Relaxed structures from a DFT study of C2H6 adsorbed on bare RuAl(110)

They can include metastable forms and reference structures, such as a clean host or a free molecule. Learned potentials proposed many of the starting structures, and made any amorphous part.

A slab (Al32C2H6Ru32), relaxed in r2SCAN+rVV10 with the first 32 atoms held:
72
Lattice="11.9071 0 0 -5.9535 8.4196 0 0 0 27" pbc="T T F"
Al 1.488 0 5
Al 4.465 0 5
Al 7.442 0 5
Al 10.419 0 5
Ru 0 2.105 5
Ru 2.977 2.105 5
Ru 5.954 2.105 5
Ru 8.93 2.105 5
Al -1.488 4.21 5
Al 1.488 4.21 5
Al 4.465 4.21 5
Al 7.442 4.21 5
Ru -2.977 6.315 5
Ru 0 6.315 5
Ru 2.977 6.315 5
Ru 5.954 6.315 5
Ru 0 0 7.105
Ru 2.977 0 7.105
Ru 5.954 0 7.105
Ru 8.93 0 7.105
Al -1.488 2.105 7.105
Al 1.488 2.105 7.105
Al 4.465 2.105 7.105
Al 7.442 2.105 7.105
Ru -2.977 4.21 7.105
Ru 0 4.21 7.105
Ru 2.977 4.21 7.105
Ru 5.954 4.21 7.105
Al -4.465 6.315 7.105
Al -1.488 6.315 7.105
Al 1.488 6.315 7.105
Al 4.465 6.315 7.105
Al 1.488 0 9.188
Al 4.469 0 9.201
Al 7.442 0 9.205
Al 10.415 0.001 9.201
Ru 0.001 2.103 9.192
Ru 2.976 2.103 9.193
Ru 5.95 2.102 9.189
Ru 8.933 2.103 9.19
Al -1.488 4.21 9.186
Al 1.489 4.21 9.188
Al 4.465 4.21 9.186
Al 7.442 4.21 9.188
Ru -2.978 6.317 9.192
Ru -0.002 6.317 9.19
Ru 2.98 6.318 9.19
Ru 5.954 6.318 9.193
Ru 0.012 0 11.286
Ru 2.965 0.001 11.286
Ru 5.961 0.003 11.32
Al 1.488 2.111 11.29
Al 4.468 2.1 11.288
Al 7.44 2.123 11.256
Al 10.418 2.099 11.283
Ru -2.971 4.214 11.285
Ru -0.006 4.207 11.285
Ru 2.982 4.206 11.284
Ru 5.948 4.215 11.284
Al -1.488 6.321 11.283
Al 1.49 6.297 11.257
Al 4.463 6.321 11.288
Al 7.442 6.309 11.29
Ru 2.969 8.418 11.32
H 6.168 0.222 13.472
H 2.755 8.204 13.477
H 8.289 1.292 14.33
H 0.629 7.134 14.327
C 8.165 0.209 14.353
C 0.754 8.217 14.35
H 6.176 0.186 15.221
H 2.739 8.241 15.227

A slab (Al32C2H6Ru32), relaxed in r2SCAN+rVV10 with the first 32 atoms held:
72
Lattice="11.9071 0 0 -5.9535 8.4196 0 0 0 27" pbc="T T F"
Al 1.488 0 5
Al 4.465 0 5
Al 7.442 0 5
Al 10.419 0 5
Ru 0 2.105 5
Ru 2.977 2.105 5
Ru 5.954 2.105 5
Ru 8.93 2.105 5
Al -1.488 4.21 5
Al 1.488 4.21 5
Al 4.465 4.21 5
Al 7.442 4.21 5
Ru -2.977 6.315 5
Ru 0 6.315 5
Ru 2.977 6.315 5
Ru 5.954 6.315 5
Ru 0 0 7.105
Ru 2.977 0 7.105
Ru 5.954 0 7.105
Ru 8.93 0 7.105
Al -1.488 2.105 7.105
Al 1.488 2.105 7.105
Al 4.465 2.105 7.105
Al 7.442 2.105 7.105
Ru -2.977 4.21 7.105
Ru 0 4.21 7.105
Ru 2.977 4.21 7.105
Ru 5.954 4.21 7.105
Al -4.465 6.315 7.105
Al -1.488 6.315 7.105
Al 1.488 6.315 7.105
Al 4.465 6.315 7.105
Al 1.499 -0.001 9.205
Al 4.455 0.001 9.203
Al 7.448 0 9.188
Al 10.412 0 9.188
Ru -0.003 2.1 9.19
Ru 2.976 2.105 9.192
Ru 5.957 2.101 9.189
Ru 8.93 2.108 9.192
Al -1.485 4.212 9.188
Al 1.484 4.209 9.188
Al 4.469 4.209 9.188
Al 7.438 4.212 9.188
Ru -2.976 6.316 9.195
Ru 0.002 6.319 9.192
Ru 2.977 6.312 9.192
Ru 5.952 6.319 9.191
Ru 5.972 0 11.274
Ru 8.931 0.001 11.294
Ru 11.887 0.001 11.276
Al -1.491 2.111 11.289
Al 1.485 2.105 11.273
Al 4.47 2.103 11.269
Al 7.444 2.11 11.289
Ru -2.978 4.21 11.28
Ru 0.001 4.21 11.29
Ru 2.978 4.209 11.281
Ru 5.953 4.21 11.292
Al -1.485 6.315 11.281
Al 1.492 6.31 11.29
Al 4.463 6.31 11.287
Al 7.438 6.316 11.278
Ru -2.98 8.418 11.351
H 2.555 0.077 13.336
H 4.203 0.095 14.095
C 3.136 0.192 14.293
H 3.121 2.36 14.322
C 2.781 1.52 14.934
H -3.135 7.755 14.891
H 1.702 1.623 15.064
H 3.25 1.613 15.916

A slab (Al32C2H6Ru32), relaxed in r2SCAN+rVV10 with the first 32 atoms held:
72
Lattice="11.9071 0 0 -5.9535 8.4196 0 0 0 27" pbc="T T F"
Al 1.488 0 5
Al 4.465 0 5
Al 7.442 0 5
Al 10.419 0 5
Ru 0 2.105 5
Ru 2.977 2.105 5
Ru 5.954 2.105 5
Ru 8.93 2.105 5
Al -1.488 4.21 5
Al 1.488 4.21 5
Al 4.465 4.21 5
Al 7.442 4.21 5
Ru -2.977 6.315 5
Ru 0 6.315 5
Ru 2.977 6.315 5
Ru 5.954 6.315 5
Ru 0 0 7.105
Ru 2.977 0 7.105
Ru 5.954 0 7.105
Ru 8.93 0 7.105
Al -1.488 2.105 7.105
Al 1.488 2.105 7.105
Al 4.465 2.105 7.105
Al 7.442 2.105 7.105
Ru -2.977 4.21 7.105
Ru 0 4.21 7.105
Ru 2.977 4.21 7.105
Ru 5.954 4.21 7.105
Al -4.465 6.315 7.105
Al -1.488 6.315 7.105
Al 1.488 6.315 7.105
Al 4.465 6.315 7.105
Al 1.492 0.002 9.188
Al 10.415 0.002 9.188
Ru 0.001 2.106 9.195
Ru 2.979 2.11 9.191
Ru 5.954 2.103 9.192
Ru 8.929 2.109 9.191
Al -1.478 4.209 9.205
Al 1.478 4.21 9.203
Al 4.472 4.21 9.188
Al 7.436 4.21 9.188
Ru -2.979 6.31 9.19
Ru 0 6.315 9.192
Ru 2.98 6.311 9.189
Ru 5.954 6.317 9.192
Al -1.492 8.419 9.188
Al 1.493 8.419 9.188
Ru -0.001 0 11.28
Ru 2.978 -0.001 11.29
Ru 8.93 0 11.292
Al -1.491 2.107 11.279
Al 1.492 2.104 11.28
Al 4.469 2.1 11.289
Al 7.439 2.101 11.287
Ru 2.995 4.209 11.273
Ru 5.954 4.21 11.294
Ru 8.91 4.211 11.276
Al -4.468 6.321 11.289
Al -1.491 6.313 11.273
Al 1.494 6.313 11.268
Al 4.467 6.319 11.289
Ru 0.001 8.419 11.282
Ru -0.001 4.208 11.351
H -0.399 4.309 13.34
H 1.258 4.272 14.079
C 0.198 4.407 14.289
H 0.257 6.575 14.31
H -0.142 3.564 14.894
C -0.103 5.749 14.93
H -1.176 5.89 15.075
H 0.383 5.828 15.904

A slab (Al32C2H6Ru32), relaxed in rev-vdW-DF2 with the first 32 atoms held:
72
Lattice="11.9714 0 0 -5.9857 8.465 0 0 0 27.1458" pbc="T T F"
Al 1.496 0 5.027
Al 4.489 0 5.027
Al 7.482 0 5.027
Al 10.475 0 5.027
Ru 0 2.116 5.027
Ru 2.993 2.116 5.027
Ru 5.986 2.116 5.027
Ru 8.978 2.116 5.027
Al -1.496 4.233 5.027
Al 1.496 4.233 5.027
Al 4.489 4.233 5.027
Al 7.482 4.233 5.027
Ru -2.993 6.349 5.027
Ru 0 6.349 5.027
Ru 2.993 6.349 5.027
Ru 5.986 6.349 5.027
Ru 0 0 7.143
Ru 2.993 0 7.143
Ru 5.986 0 7.143
Ru 8.978 0 7.143
Al -1.496 2.116 7.143
Al 1.496 2.116 7.143
Al 4.489 2.116 7.143
Al 7.482 2.116 7.143
Ru -2.993 4.233 7.143
Ru 0 4.233 7.143
Ru 2.993 4.233 7.143
Ru 5.986 4.233 7.143
Al -4.489 6.349 7.143
Al -1.496 6.349 7.143
Al 1.496 6.349 7.143
Al 4.489 6.349 7.143
Al 1.496 0 9.23
Al 4.493 -0.001 9.242
Al 7.482 0 9.246
Al 10.471 0 9.242
Ru 0.001 2.114 9.241
Ru 2.993 2.114 9.242
Ru 5.983 2.113 9.239
Ru 8.981 2.114 9.238
Al -1.496 4.232 9.23
Al 1.497 4.232 9.231
Al 4.489 4.232 9.23
Al 7.482 4.232 9.231
Ru -2.994 6.351 9.241
Ru -0.002 6.351 9.239
Ru 2.996 6.352 9.239
Ru 5.986 6.351 9.242
Ru 0.011 0 11.328
Ru 2.982 0 11.328
Al 7.482 2.132 11.339
Ru -2.987 4.235 11.328
Ru -0.006 4.229 11.327
Ru 2.998 4.229 11.327
Ru 5.981 4.236 11.327
Al 1.497 6.332 11.339
Ru 5.989 0.003 11.358
Al 1.496 2.122 11.373
Al 4.491 2.112 11.37
Al 10.474 2.111 11.365
Al 7.482 6.342 11.373
Al -1.496 6.353 11.365
Al 4.488 6.352 11.37
Ru 2.989 8.461 11.358
H 6.215 0.149 13.567
H 2.768 8.317 13.567
C 8.208 0.23 14.473
H 8.297 1.325 14.475
H 0.686 7.139 14.473
C 0.774 8.234 14.473
H 6.204 0.162 15.337
H 2.778 8.301 15.337

A slab (Al32C2H6Ru32), relaxed in vdW-DF2 with the first 32 atoms held:
72
Lattice="12.2309 0 0 -6.1155 8.6486 0 0 0 27.7344" pbc="T T F"
Al 1.528 0 5.136
Al 4.586 0 5.136
Al 7.644 0 5.136
Al 10.702 0 5.136
Ru 0 2.162 5.136
Ru 3.058 2.162 5.136
Ru 6.116 2.162 5.136
Ru 9.173 2.162 5.136
Al -1.529 4.324 5.136
Al 1.529 4.324 5.136
Al 4.586 4.324 5.136
Al 7.644 4.324 5.136
Ru -3.058 6.487 5.136
Ru 0 6.487 5.136
Ru 3.058 6.487 5.136
Ru 6.116 6.487 5.136
Ru 0 0 7.298
Ru 3.058 0 7.298
Ru 6.116 0 7.298
Ru 9.173 0 7.298
Al -1.528 2.162 7.298
Al 1.529 2.162 7.298
Al 4.586 2.162 7.298
Al 7.644 2.162 7.298
Ru -3.058 4.324 7.298
Ru 0 4.324 7.298
Ru 3.058 4.324 7.298
Ru 6.116 4.324 7.298
Al -4.586 6.487 7.298
Al -1.528 6.487 7.298
Al 1.529 6.487 7.298
Al 4.586 6.487 7.298
Al 1.528 0 9.43
Al 4.59 0 9.438
Al 7.641 0 9.438
Al 10.702 0 9.433
Ru 0 2.162 9.438
Ru 3.057 2.16 9.438
Ru 6.114 2.161 9.437
Ru 9.175 2.161 9.436
Al -1.53 4.325 9.43
Al 1.53 4.325 9.431
Al 4.586 4.324 9.431
Al 7.645 4.324 9.431
Ru -3.058 6.488 9.438
Ru -0.001 6.487 9.438
Ru 3.059 6.489 9.437
Ru 6.115 6.487 9.439
Ru 0.003 0.001 11.581
Ru 3.051 0 11.577
Ru 6.116 0.003 11.6
Al -1.529 2.162 11.611
Al 1.528 2.165 11.614
Al 4.585 2.163 11.609
Al 7.646 2.169 11.594
Ru -3.056 4.326 11.581
Ru -0.002 4.323 11.578
Ru 3.059 4.324 11.58
Ru 6.115 4.326 11.578
Al -1.53 6.487 11.607
Al 1.53 6.48 11.597
Al 4.587 6.486 11.613
Al 7.644 6.484 11.613
Ru 3.062 8.647 11.582
H 6.248 0.063 14.117
H 2.64 8.613 14.511
C 0.543 8.469 15.112
H 8.098 1.466 15.166
H 0.522 7.382 15.214
C 8.082 0.378 15.271
H 5.974 0.246 15.85
H 8.497 0.13 16.251
